Relaxed crystal structures

Sc3AlC3 (Pmma), relaxed in r2SCAN+rVV10:
{"group": "Pmma", "cell": {"a": 6.474, "b": 3.291, "c": 9.554}, "sites": [["Sc", "2e", 0.25, 0, 0.0467], ["Sc", "4j", 0.011, 0.5, 0.2946], ["Al", "2e", 0.25, 0, 0.4995], ["C", "2e", 0.25, 0, 0.2904], ["C", "4j", 0.013, 0.5, 0.9316]]}

Sc3GaC3 (Pmma), relaxed in r2SCAN+rVV10:
{"group": "Pmma", "cell": {"a": 6.5, "b": 3.299, "c": 9.37}, "sites": [["Sc", "2e", 0.25, 0, 0.0478], ["Sc", "4j", 0.0129, 0.5, 0.3004], ["Ga", "2e", 0.25, 0, 0.5073], ["C", "2e", 0.25, 0, 0.2919], ["C", "4j", 0.0132, 0.5, 0.9302]]}

Y3ZnC3 (Pmma), relaxed in r2SCAN+rVV10:
{"group": "Pmma", "cell": {"a": 7.017, "b": 3.558, "c": 9.926}, "sites": [["Y", "2e", 0.25, 0, 0.0451], ["Y", "4j", 0.0101, 0.5, 0.303], ["Zn", "2e", 0.25, 0, 0.4959], ["C", "2e", 0.25, 0, 0.2895], ["C", "4j", 0.0084, 0.5, 0.934]]}

Y3GaC3 (Pmma), relaxed in r2SCAN+rVV10:
{"group": "Pmma", "cell": {"a": 7.039, "b": 3.567, "c": 9.803}, "sites": [["Y", "2e", 0.25, 0, 0.0431], ["Y", "4j", 0.0099, 0.5, 0.3059], ["Ga", "2e", 0.25, 0, 0.4993], ["C", "2e", 0.25, 0, 0.2922], ["C", "4j", 0.009, 0.5, 0.9332]]}

La3AlC3 (Pmma), relaxed in r2SCAN+rVV10:
{"group": "Pmma", "cell": {"a": 7.641, "b": 3.836, "c": 10.374}, "sites": [["La", "2e", 0.25, 0, 0.0384], ["La", "4j", 0.0097, 0.5, 0.307], ["Al", "2e", 0.25, 0, 0.4855], ["C", "2e", 0.25, 0, 0.2909], ["C", "4j", 0.0058, 0.5, 0.9371]]}
